Relaxed structures: amorphous SiO2/HfO2 with an oxide layer of 75% W and 25% La

Each slab has the added oxide between SiO2 below and HfO2 above. Learned potentials melted, quenched and relaxed it. DFT then relaxed only its middle, for up to 12 steps.

A slab (Hf24La2O117Si24W6), relaxed in r2SCAN:
173
Lattice="10.5 0 0 0 10.5 0 0 0 30" pbc="T T F"
O 7.008 1.477 5.121
O 7.602 4.289 5.154
O 7.91 9.407 5.206
O 3.692 1.853 5.321
O 3.615 4.779 5.421
O 8.846 6.849 5.379
O 2.352 7.379 5.497
O 5.194 10.15 5.525
O 0.074 8.82 5.729
O 2.514 9.981 5.823
Si 6.789 10.482 5.765
Si 7.038 2.917 5.891
Si 9.007 8.393 5.932
Si 7.943 5.652 6.026
Si 3.836 0.393 6.075
Si 3.943 3.288 6.075
Si 2.973 6.073 6.244
Si 1.629 8.667 6.217
O 6.534 6.389 6.338
O 5.534 3.272 6.431
O 1.665 5.462 6.995
O 8.116 2.613 7.056
O 4.109 6.675 7.25
O 2.869 3.189 7.305
O 8.678 5.124 7.39
O 6.96 10.434 7.386
O 8.649 8.45 7.53
O 0.127 3.354 7.609
O 3.984 0.674 7.68
Si 5.672 6.67 7.669
Si 1.584 4.051 7.773
O 1.655 8.47 7.843
Si 9.042 3.619 7.904
Si 7.398 9.168 8.306
O 6.181 8.06 8.365
O 5.913 5.393 8.638
O 1.806 0.115 9.172
Si 3.384 0.462 9.161
Si 1.255 9.087 9.248
O 1.839 4.325 9.398
O 9.006 3.777 9.53
O 10.241 9.161 9.71
O 3.554 1.909 9.769
O 7.725 9.681 9.783
O 5.622 3.419 10.241
Si 5.936 4.995 10.193
O 2.123 8.136 10.225
O 4.057 9.862 10.203
Si 9.046 9.562 10.715
Si 4.425 2.589 10.901
O 7.351 5.269 10.863
Si 1.987 4.277 11.014
Si 8.727 4.429 11.017
O 4.859 5.809 11.041
Si 3.158 8.914 11.187
O 9.355 0.5 11.402
O 3.332 3.501 11.655
O 2.325 5.74 11.683
O 9.593 5.657 11.74
O 8.827 8.323 11.724
O 0.792 3.548 11.781
O 5.071 1.499 11.872
O 8.464 3.101 11.914
O 3.895 7.846 12.148
Si 3.801 6.21 12.179
O 2.13 9.758 12.153
Si 8.803 1.61 12.477
Si 9.485 7.083 12.576
O 7.38 0.905 12.919
O 0.537 7.604 12.86
Si 1.316 8.94 13.297
W 5.659 1.121 13.623
O 9.768 1.83 13.734
O 4.138 5.644 13.681
O 4.491 10.315 13.828
O 0.248 9.982 13.946
La 1.065 3.098 13.965
O 8.665 7.006 13.962
O 5.015 2.691 14.197
O 2.404 8.644 14.468
O 6.887 4.518 14.755
O 9.878 4.379 15.078
O 5.595 8.283 15.115
Hf 4.78 4.526 15.179
O 6.455 0.799 15.291
W 3.957 8.888 15.491
O 1.554 1.087 15.612
O 3.131 3.496 15.788
La 7.874 8.071 15.798
W 0.081 10.319 15.786
W 8.297 4.476 15.857
O 10.304 8.6 16.042
O 8.944 0.402 16.125
O 3.907 10.429 16.5
O 3.472 7.71 16.629
O 5.299 5.615 16.788
O 8.247 5.944 16.848
Hf 3.1 1.808 16.861
O 8.055 3.01 16.864
Hf 7.053 1.138 17.089
O 5.346 2.412 17.263
O 6.721 9.628 17.506
O 1.142 2.584 17.722
O 0.733 10.322 17.657
Hf 5.269 6.073 18.675
O 3.515 1.496 18.842
O 9.424 8.553 18.815
O 9.085 1.361 18.85
O 1.522 8.145 18.884
O 9.614 4.107 18.973
O 3.986 4.455 18.966
O 4.296 7.914 19.01
W 0.1 2.583 19.148
O 6.35 0.977 19.157
Hf 5.747 9.354 19.248
Hf 5.347 2.84 19.327
O 6.592 4.65 19.326
O 6.772 7.482 19.338
W 0.447 9.497 19.282
O 0.861 0.886 19.856
O 1.472 3.15 20.317
Hf 8.248 4.337 20.494
Hf 2.895 7.818 20.484
Hf 8.366 8.009 20.463
Hf 2.801 0.9 20.598
Hf 7.992 1.012 20.559
Hf 2.844 4.619 20.615
O 1.743 6.2 20.589
O 7.1 9.633 20.724
O 6.93 2.713 20.783
O 1.77 9.53 20.81
O 4.277 9.889 20.822
O 9.052 6.167 20.947
O 9.645 9.697 20.948
O 9.461 2.64 21.023
O 4.127 2.671 21.016
O 4.32 6.183 20.979
O 8.347 0.945 22.647
O 3.097 0.962 22.648
O 8.347 4.446 22.642
O 3.098 4.456 22.641
O 8.347 7.948 22.645
O 3.097 7.964 22.645
O 0.377 0.955 22.843
O 5.627 0.953 22.84
O 0.377 4.452 22.843
O 5.626 4.453 22.837
O 0.375 7.957 22.845
O 5.626 7.956 22.839
Hf 4.511 2.703 23.126
Hf 9.762 2.702 23.129
Hf 4.515 6.205 23.123
Hf 9.764 6.202 23.128
Hf 4.51 9.705 23.13
Hf 9.761 9.705 23.132
Hf 7.096 0.948 24.232
Hf 1.847 0.958 24.234
Hf 7.099 4.448 24.227
Hf 1.852 4.455 24.229
Hf 7.098 7.948 24.23
Hf 1.849 7.958 24.231
O 3.145 2.711 24.603
O 8.392 2.696 24.6
O 3.148 6.208 24.595
O 8.396 6.192 24.6
O 3.143 9.709 24.605
O 8.392 9.693 24.606
O 0.702 2.707 24.659
O 5.95 2.701 24.654
O 0.707 6.207 24.654
O 5.954 6.201 24.651
O 0.7 9.71 24.66
O 5.949 9.701 24.658

A slab (Hf24La2O117Si24W6), relaxed in r2SCAN:
173
Lattice="10.5 0 0 0 10.5 0 0 0 31" pbc="T T F"
O 0.666 5.363 5.431
O 9.705 2.914 5.513
O 2.442 7.147 5.801
O 10.183 0.298 5.94
O 4.953 0.424 5.872
O 7.594 1.298 5.951
O 0.193 8.203 6.037
O 2.316 9.972 6.038
Si 10.303 4.247 6.247
Si 9.18 1.547 6.29
O 4.221 5.457 6.279
Si 0.956 6.766 6.254
O 5.508 2.968 6.407
O 6.653 5.391 6.545
O 4.506 8.368 6.5
Si 0.749 9.684 6.503
Si 6.073 1.426 6.554
Si 3.874 9.891 6.574
O 9.153 5.271 6.705
Si 3.725 6.947 6.737
Si 5.353 4.503 6.924
O 0.578 3.699 7.568
Si 7.882 5.614 7.55
O 9.308 1.839 7.888
O 0.909 6.389 7.854
O 6.154 0.969 8.119
O 0.769 9.697 8.137
O 3.804 10.355 8.139
O 7.91 7.113 8.201
O 3.369 6.848 8.333
O 5.13 4.514 8.545
Si 10.492 2.656 8.664
O 7.689 4.542 8.771
O 1.204 1.643 9.041
Si 2.011 6.292 9.039
Si 4.909 0.551 9.088
Si 0.965 0.096 9.506
Si 6.31 4.729 9.651
O 2.366 4.829 9.663
O 4.303 1.881 9.771
O 9.769 3.343 9.911
Si 8.059 6.923 9.865
O 9.405 5.998 10.114
O 6.619 6.192 10.3
O 1.506 7.227 10.252
O 5.408 10.093 10.294
O 2.217 10.073 10.43
O 10.219 0.201 10.586
O 8.094 8.297 10.706
O 5.932 3.723 10.836
Si 9.75 4.595 10.935
Si 4.768 2.644 11.117
Si 2.334 4.475 11.256
O 0.766 4.346 11.598
O 3.38 3.316 11.664
Si 1.587 7.031 11.857
Si 5.39 10.419 11.886
Si 2.39 9.859 12.036
O 5.498 1.544 12.089
O 2.737 5.846 12.086
Si 10.111 0.33 12.228
O 8.761 4.642 12.17
Si 7.949 8.595 12.32
O 0.181 6.872 12.538
O 2.377 8.294 12.467
O 3.91 10.158 12.518
O 6.456 9.382 12.55
O 9.087 9.682 12.71
O 1.159 0.118 12.759
O 9.587 1.727 12.874
O 8.032 7.244 13.16
O 5.264 4.633 13.579
Hf 9.47 5.823 13.716
La 4.53 7.117 13.787
O 7.324 2.411 14.164
Si 8.986 2.448 14.229
O 9.437 3.932 14.548
O 1.177 5.479 14.555
W 5.95 3.522 14.765
O 5.981 7.218 15.2
O 3.093 8.432 15.441
O 9.361 1.486 15.514
O 4.658 2.667 15.57
O 9.376 6.592 15.622
O 6.614 4.57 16.007
O 3.776 5.822 15.977
O 0.102 9.439 15.959
W 1.987 5.429 16.119
W 10.293 0.428 16.735
O 4.213 0.217 16.774
O 1.926 3.824 16.812
Hf 5.714 6.314 16.964
W 3.574 9.105 17.018
O 1.358 1.133 17.106
O 1.047 6.481 17.191
W 9.366 6.523 17.417
O 7.589 6.625 17.585
O 4.851 8.017 17.69
La 3.454 2.252 17.879
O 9.614 4.917 18.215
O 9.423 0.08 18.283
O 2.331 9.224 18.283
O 9.643 7.968 18.393
O 5.371 5.126 18.516
O 6.071 10.479 18.832
O 3.265 0.901 19.726
O 0.565 2.931 19.92
O 4.524 3.062 19.893
O 7.648 2.964 19.983
O 7.422 8.307 19.962
Hf 9.526 9.306 19.982
Hf 9.475 4.085 20.095
Hf 6.047 4.372 20.183
O 0.819 8.247 20.186
O 4.403 8.832 20.314
W 6.139 9.672 20.327
O 7.862 5.486 20.373
Hf 2.285 9.76 20.449
O 0.386 0.18 20.615
O 8.005 0.015 20.868
O 2.692 6.069 21.141
O 10.248 5.423 21.297
O 5.71 0.589 21.502
Hf 4.015 1.92 21.477
O 5.682 5.904 21.479
Hf 7.544 1.821 21.625
Hf 0.868 1.926 21.587
Hf 0.951 6.894 21.609
Hf 7.603 7.02 21.591
Hf 4.177 7.207 21.646
O 9.345 8.148 21.906
O 2.481 0.581 21.996
O 9.401 2.767 22.003
O 2.468 3.125 22.088
O 5.957 3.098 22.069
O 2.501 8.436 22.129
O 6.073 8.372 22.126
O 0.702 1.907 23.737
O 4.205 1.905 23.732
O 7.704 1.909 23.731
O 0.711 7.158 23.719
O 4.205 7.156 23.73
O 7.704 7.158 23.722
O 0.71 4.432 23.921
O 4.208 4.432 23.922
O 7.708 4.436 23.92
O 0.708 9.687 23.916
O 4.21 9.683 23.928
O 7.706 9.686 23.923
Hf 2.458 3.317 24.215
Hf 5.958 3.318 24.211
Hf 9.457 3.32 24.216
Hf 2.457 8.569 24.207
Hf 5.958 8.57 24.213
Hf 9.458 8.573 24.201
Hf 0.707 0.652 25.317
Hf 4.208 0.655 25.317
Hf 7.708 0.657 25.315
Hf 0.711 5.909 25.305
Hf 4.209 5.903 25.312
Hf 7.709 5.908 25.308
O 2.457 1.949 25.691
O 5.955 1.949 25.686
O 9.451 1.953 25.693
O 2.46 4.759 25.737
O 5.959 4.757 25.736
O 9.46 4.763 25.735
O 2.452 7.201 25.682
O 5.961 7.198 25.685
O 9.459 7.204 25.672
O 2.454 10.007 25.736
O 5.96 10.007 25.744
O 9.46 10.009 25.733

A slab (Hf24La2O117Si24W6), relaxed in r2SCAN:
173
Lattice="10.5 0 0 0 10.5 0 0 0 31" pbc="T T F"
O 9.567 7.525 5.393
O 6.724 8.22 5.372
O 1.742 6.793 5.849
O 4.538 7.1 5.893
Si 8.147 7.855 6.161
Si 5.357 8.448 6.31
Si 0.199 6.823 6.371
O 7.968 3.675 6.542
O 10.166 5.298 6.621
Si 3.17 6.574 6.621
O 4.016 9.436 6.652
O 6.979 1.038 6.834
O 5.403 3.307 6.822
O 3.407 5.007 6.873
O 8.493 9.266 6.943
O 7.877 6.436 7.006
Si 6.842 2.643 7.17
Si 8.683 5.002 7.227
O 6.141 8.973 7.667
Si 7.304 10.127 7.655
Si 4.506 4.257 7.788
O 0.11 7.643 7.773
O 3.148 7.397 8.026
Si 3.329 9.028 8.101
O 1.824 9.548 8.35
O 5.345 5.358 8.702
O 6.963 2.756 8.78
O 3.683 3.305 8.8
O 8.854 4.557 8.801
Si 0.592 8.653 8.937
O 7.638 0.006 9.181
O 9.391 1.949 9.427
O 4.172 9.455 9.416
O 10.077 9.801 9.421
Si 8.325 3.192 9.559
Si 9.029 0.406 9.876
O 1.056 7.814 10.22
Si 5.414 5.822 10.25
Si 3.31 3.746 10.354
O 1.969 4.697 10.438
O 7.029 5.944 10.514
O 4.614 7.179 10.602
Si 4.705 8.818 10.864
O 4.598 4.576 10.982
O 9.79 4.953 10.988
O 7.859 3.305 11.127
O 9.176 7.364 11.198
O 2.935 2.447 11.289
Si 8.466 5.918 11.31
O 6.304 8.814 11.449
O 8.906 0.267 11.479
Si 0.806 4.932 11.566
Si 0.238 7.664 11.605
O 4.012 9.636 12.046
O 0.72 1.103 12.238
O 0.928 6.376 12.326
O 0.306 9.03 12.441
Si 1.81 2.286 12.48
Si 10.106 10.483 12.534
O 0.931 3.658 12.562
O 6.007 2.413 12.837
O 7.95 5.393 12.759
W 7.342 3.565 12.928
Si 6.595 8.474 13
O 8.173 8.206 13.406
O 5.624 7.33 13.641
La 4.491 0.713 13.724
O 2.468 1.992 13.899
O 8.604 2.86 13.858
O 9.375 0.054 13.996
O 6.646 9.855 14.005
O 6.155 4.541 14.309
Si 8.243 9.477 14.451
O 3.607 5.974 14.817
O 3.326 9.495 14.879
O 1.138 4.793 15.14
W 5.501 6.018 15.069
La 0.35 2.665 15.47
Si 2.145 5.919 15.626
O 1.499 7.471 15.705
O 5.811 1.523 15.762
O 7.05 6.842 15.761
O 8.441 9.034 15.97
O 1.067 10.38 16.013
W 2.314 9.152 16.26
O 8.609 1.718 16.371
O 5.17 5.49 16.753
Si 8.066 7.649 16.799
O 2.285 2.399 16.852
W 6.991 1.72 17.066
O 9.398 6.781 17.105
O 3.751 8.013 17.074
O 2.331 5.71 17.266
O 3.188 10.396 17.545
O 10.286 3.54 17.739
O 6.723 3.315 17.907
O 7.285 8.065 18.13
O 6.815 0.358 18.188
Hf 4.101 6.497 18.227
Hf 0.587 6.744 18.164
O 0.978 8.689 18.159
W 2.741 1.513 18.296
O 4.26 2.136 18.842
O 1.451 2.524 19.387
W 10.297 3.599 19.506
O 2.563 6.993 19.471
O 8.729 2.455 19.587
O 0.796 5.19 19.608
O 5.353 5.299 19.605
O 4.98 7.851 19.593
O 1.906 0.21 19.72
Hf 6.761 9.243 19.672
Hf 6.91 4.018 19.806
O 8.739 4.929 19.829
O 9.84 7.471 19.844
Hf 0.119 9.365 19.929
O 8.7 10.116 19.918
O 5.01 10.283 20.037
Hf 3.346 9.034 20.345
O 6.621 2.524 21.033
O 7.116 7.757 21.076
O 1.382 8.45 21.118
Hf 8.612 1.202 21.248
O 10.483 2.789 21.297
Hf 1.835 6.428 21.342
Hf 8.703 6.432 21.264
Hf 5.234 6.545 21.301
Hf 5.02 1.32 21.366
Hf 1.727 1.576 21.391
O 3.437 2.506 21.408
O 10.443 0.185 21.686
O 6.973 5.253 21.723
O 6.958 0.103 21.774
O 3.484 5.347 21.779
O 3.714 7.828 21.806
O 3.312 0.019 21.86
O 10.479 5.668 21.908
O 1.716 6.509 23.448
O 8.711 6.514 23.448
O 1.707 1.259 23.456
O 5.219 1.26 23.453
O 8.712 1.266 23.453
O 5.21 6.511 23.451
O 1.713 3.979 23.644
O 5.212 3.982 23.641
O 8.712 3.986 23.648
O 1.71 9.232 23.645
O 5.211 9.233 23.65
O 8.711 9.237 23.644
Hf 3.462 5.098 23.931
Hf 6.961 5.1 23.931
Hf 10.463 5.098 23.931
Hf 3.461 10.346 23.936
Hf 6.961 10.352 23.938
Hf 10.461 10.351 23.937
Hf 1.711 2.513 25.039
Hf 5.213 2.514 25.035
Hf 8.711 2.513 25.04
Hf 1.71 7.759 25.034
Hf 5.21 7.761 25.037
Hf 8.71 7.764 25.033
O 3.464 1.217 25.406
O 6.965 1.219 25.413
O 10.459 1.218 25.414
O 3.462 6.465 25.406
O 6.96 6.468 25.405
O 10.463 6.467 25.402
O 3.462 3.659 25.461
O 6.959 3.662 25.46
O 10.463 3.661 25.463
O 3.458 8.908 25.465
O 6.961 8.91 25.463
O 10.459 8.909 25.461

A slab (Hf24La2O117Si24W6), relaxed in r2SCAN:
173
Lattice="10.5 0 0 0 10.5 0 0 0 30" pbc="T T F"
O 8.241 4.316 5.004
O 5.349 4.508 5.137
O 0.232 5.026 5.124
O 10.277 2.437 5.526
O 2.716 5.594 5.537
O 0.695 7.567 5.594
Si 9.689 3.949 5.71
Si 6.854 4.629 5.819
O 0.072 10.287 5.772
Si 1.188 6.043 5.941
O 8.18 1.117 5.966
O 2.595 9.152 5.953
Si 3.985 4.705 6.063
O 5.634 1.477 6.186
Si 9.772 1.103 6.324
O 3.477 3.138 6.301
O 6.851 6.189 6.329
Si 0.996 9.025 6.261
O 5.046 8.304 6.765
Si 7.044 1.832 6.881
Si 4.295 1.884 6.998
O 6.988 3.467 6.97
Si 3.743 9.258 7.102
O 3.729 0.395 7.316
O 9.613 4.097 7.337
O 4.532 5.652 7.313
Si 5.669 6.847 7.268
O 0.929 5.877 7.552
O 0.747 9.041 7.871
O 9.845 1.242 7.976
O 7.288 1.22 8.377
O 4.702 2.615 8.383
Si 10.188 5.199 8.375
O 3.22 8.6 8.495
O 8.946 6.193 8.66
O 6.398 7.083 8.693
Si 8.7 1.399 9.144
Si 1.767 8.958 9.135
Si 7.733 6.766 9.594
O 0.199 4.523 9.736
O 2.652 2.334 9.838
Si 4.271 2.4 9.913
O 8.61 2.866 9.874
O 1.69 10.358 9.925
O 8.814 0.182 10.177
O 1.633 7.79 10.248
O 8.303 8.146 10.199
Si 1.67 1.314 10.589
O 0.242 1.996 10.583
Si 9.953 3.401 10.636
O 4.73 3.774 10.621
O 4.662 1.023 10.725
O 7.332 5.804 10.848
Si 8.094 9.52 11.003
O 6.429 9.755 10.96
O 3.185 5.907 11.309
Si 2.614 7.405 11.479
O 3.772 8.671 11.692
Si 4.112 4.651 11.832
W 4.98 10.068 12.036
O 9.854 4.013 12.116
O 2.027 1.218 12.166
Si 6.881 5.698 12.431
O 8.575 9.521 12.513
O 5.295 5.401 12.584
O 3.345 3.521 12.741
O 1.674 7.412 12.781
O 4.323 0.92 13.238
O 8.727 1.905 13.151
Si 3.044 1.986 13.195
O 7.542 4.417 13.154
O 7.157 7.06 13.209
Si 8.834 3.479 13.313
O 5.906 9.502 13.428
O 9.671 7.484 14.052
Hf 7.869 8.613 14.188
W 0.881 7.807 14.415
O 1.206 9.518 14.352
La 10.453 1.199 14.539
O 2.348 1.882 14.613
O 9.525 3.631 14.8
O 1.945 6.611 15.307
O 8.914 10.08 15.381
O 5.24 6.821 15.841
O 3.355 8.549 15.873
O 3.542 5.035 16.109
O 8.059 5.318 16.136
O 7.484 7.931 16.076
La 3.459 0.407 16.229
O 5.089 2.347 16.435
O 0.078 7.943 16.39
W 3.484 6.946 16.571
O 0.782 0.165 16.682
W 9.226 3.744 16.794
O 0.018 5.262 16.835
W 6.769 6.299 16.836
O 0.025 2.515 16.936
O 7.815 2.594 16.884
O 2.616 2.574 17.237
Hf 9.648 9.641 17.161
O 5.533 10.265 17.156
W 4.056 3.683 17.288
O 5.807 4.85 17.321
Si 0.387 6.684 17.421
O 1.977 6.843 17.838
Hf 6.305 1.495 18.024
O 4.414 7.492 18.208
O 7.858 10.15 18.253
Hf 1.144 1.515 18.457
O 7.112 6.985 18.52
O 9.083 4.084 18.586
O 2.737 0.296 18.671
O 3.522 4.804 18.673
O 4.913 2.826 18.848
O 10.04 7.172 18.763
Hf 6.12 8.988 18.771
O 10.223 0.119 18.978
O 5.478 0.189 19.552
O 7.525 1.887 19.704
O 1.736 2.749 19.834
Hf 3.728 6.811 20.16
Hf 8.686 0.098 20.289
O 2.3 8.445 20.313
O 7.455 8.79 20.336
Hf 8.487 3.525 20.428
Hf 3.46 3.565 20.399
Hf 8.271 6.861 20.417
Hf 3.668 10.369 20.384
O 7.35 5.154 20.534
O 2.098 5.703 20.541
Hf 0.797 7.175 20.487
O 4.78 8.58 20.697
O 9.69 1.815 20.948
O 9.869 5.558 20.91
O 4.152 1.753 21.009
O 4.658 5.25 20.959
O 9.897 8.641 20.956
O 3.346 0.025 22.54
O 8.597 0.028 22.542
O 3.349 3.532 22.541
O 8.598 3.525 22.542
O 3.347 7.027 22.541
O 8.597 7.029 22.541
O 0.624 0.025 22.738
O 5.877 0.027 22.738
O 0.628 3.526 22.737
O 5.876 3.527 22.739
O 0.626 7.022 22.738
O 5.876 7.028 22.736
Hf 4.764 1.776 23.022
Hf 10.013 1.777 23.024
Hf 4.762 5.277 23.024
Hf 10.013 5.274 23.024
Hf 4.762 8.778 23.023
Hf 10.012 8.774 23.023
Hf 2.099 0.024 24.125
Hf 7.351 0.027 24.129
Hf 2.1 3.526 24.127
Hf 7.35 3.526 24.128
Hf 2.1 7.024 24.128
Hf 7.348 7.027 24.126
O 3.397 1.778 24.493
O 8.647 1.78 24.499
O 3.396 5.279 24.5
O 8.644 5.277 24.496
O 0.956 8.774 24.548
O 3.397 8.776 24.498
O 8.648 8.777 24.5
O 0.955 1.776 24.55
O 6.204 1.776 24.553
O 0.953 5.274 24.554
O 6.203 5.278 24.551
O 6.205 8.779 24.55

A slab (Hf24La2O117Si24W6), relaxed in r2SCAN:
173
Lattice="10.5 0 0 0 10.5 0 0 0 30" pbc="T T F"
O 6.974 1.133 5
O 1.548 0.157 5.225
O 4.211 0.313 5.181
O 9.504 0.503 5.19
O 8.792 3.213 5.19
Si 8.408 1.641 5.589
O 10.424 8.464 5.718
O 9.564 5.928 5.838
Si 5.689 0.572 5.851
Si 2.854 0.858 5.897
Si 0.152 10.073 5.884
O 3.076 2.492 5.972
Si 8.686 4.574 6.135
O 7.142 5.053 6.117
O 6.045 9.573 6.345
Si 9.586 7.378 6.615
O 4.683 4.481 6.734
O 8.088 7.968 6.715
O 5.433 1.809 6.888
Si 4.251 2.934 7.033
O 8.391 1.663 7.224
Si 5.97 5.375 7.181
O 5.741 6.997 7.26
Si 6.633 8.383 7.258
O 2.651 0.529 7.507
O 0.215 10.229 7.519
O 0.504 2.255 7.562
O 9.149 4.119 7.629
Si 9.465 2.589 8.026
Si 1.196 0.878 8.141
O 10.138 7.206 8.149
O 3.826 2.789 8.573
O 6.43 4.784 8.617
O 2.506 6.606 8.636
O 6.766 9.087 8.7
Si 0.924 6.861 9.034
O 9.359 2.483 9.674
O 7.572 6.834 9.687
O 1.296 0.873 9.752
O 0.414 5.518 9.775
Si 6.242 5.909 9.841
O 4.951 6.998 9.845
O 4.133 4.777 9.881
Si 3.511 6.268 9.898
Si 7.639 8.428 9.902
O 9.153 8.973 9.903
Si 3.473 3.327 10.034
O 1.073 8.102 10.049
O 1.95 3.616 10.569
Si 10.333 8.614 10.941
Si 1.301 5.031 11.027
O 8.236 0.702 11.123
O 5.68 0.452 11.191
Si 8.823 2.201 11.201
O 4.11 2.469 11.232
O 2.536 6.122 11.224
Si 1.625 0.404 11.295
O 6.254 5.346 11.324
O 3.18 10.413 11.287
O 7.075 8.819 11.37
O 7.663 3.258 11.59
O 0.465 9.856 11.721
Si 7.036 10.378 11.775
Si 4.311 0.941 11.86
O 9.771 7.473 11.938
O 0.331 5.061 12.301
Si 7.097 4.526 12.409
O 1.643 1.474 12.478
O 9.759 2.229 12.545
Si 9.77 6.161 12.872
O 8.303 5.486 12.994
O 4.493 1.191 13.425
O 7.184 10.472 13.392
O 6.096 4.287 13.63
W 0.443 1.917 14.047
La 3.77 3.238 14.036
O 1.372 3.399 14.116
O 10.205 6.604 14.353
O 10.365 10.434 14.424
O 2.639 5.669 14.829
O 1.473 8.283 15.043
O 1.832 1.065 15.118
W 6.635 10.128 15.112
O 5.127 9.334 15.151
O 9.852 2.331 15.486
W 1.163 6.247 15.536
La 6.351 5.695 15.626
W 0.987 9.853 15.747
O 7.73 8.918 15.789
O 4.893 3.804 15.895
O 0.292 4.738 16.066
O 6.737 1.07 16.184
O 7.605 3.766 16.635
O 2.801 9.702 16.677
O 10.177 9.215 16.82
O 8.04 6.442 16.878
O 4.389 6.243 17.017
Hf 9.491 3.596 17.106
O 4.339 1.403 17.207
Hf 5.931 2.754 17.166
O 1.35 6.751 17.234
O 1.159 0.601 17.604
Hf 8.632 8.113 17.569
W 3.095 0.428 17.983
O 5.446 4.315 18.511
O 10.028 4.764 18.704
W 4.321 5.843 18.724
O 9.529 2.309 18.801
O 2.66 4.683 18.848
O 7.419 9.134 18.771
O 6.481 2.207 19.039
O 9.963 7.526 19.034
O 2.497 1.837 19.19
O 5.672 6.934 19.221
Hf 1.031 6.045 19.273
O 2.91 7.112 19.309
O 3.739 9.839 19.259
Hf 0.526 1.039 19.53
Hf 7.537 0.702 19.734
O 9.379 10.401 19.998
O 1.22 9.848 20.4
Hf 2.779 3.493 20.614
Hf 6.066 3.644 20.589
Hf 9.563 3.723 20.573
O 7.834 4.622 20.596
Hf 6.332 8.39 20.558
O 4.403 4.882 20.673
Hf 2.789 8.584 20.669
Hf 9.907 8.618 20.706
O 6.165 10.329 20.674
O 0.942 4.729 20.813
O 8.058 2.091 21.141
O 0.846 2.236 21.091
O 4.46 2.383 21.145
O 1.059 7.403 21.095
O 8.106 7.712 21.157
O 4.526 7.828 21.262
O 2.75 3.46 22.796
O 6.262 3.458 22.799
O 9.758 3.459 22.799
O 2.754 8.707 22.791
O 6.262 8.707 22.793
O 9.757 8.708 22.792
O 2.752 0.931 22.991
O 6.258 0.93 22.988
O 9.755 0.931 22.993
O 2.756 6.179 22.991
O 6.254 6.178 22.987
O 9.754 6.179 22.991
Hf 1.004 2.046 23.282
Hf 4.505 2.044 23.275
Hf 8.007 2.048 23.28
Hf 1.004 7.294 23.273
Hf 4.506 7.294 23.276
Hf 8.005 7.296 23.274
Hf 2.753 4.708 24.383
Hf 6.255 4.71 24.382
Hf 9.754 4.709 24.385
Hf 2.754 9.955 24.378
Hf 6.257 9.959 24.378
Hf 9.755 9.956 24.379
O 4.502 3.413 24.746
O 1.007 8.659 24.748
O 4.506 8.662 24.746
O 8.008 8.662 24.749
O 1.004 0.602 24.808
O 4.506 0.603 24.8
O 8.004 0.605 24.807
O 1.007 3.412 24.759
O 8.01 3.413 24.757
O 1.003 5.855 24.806
O 4.506 5.856 24.808
O 8.001 5.857 24.805
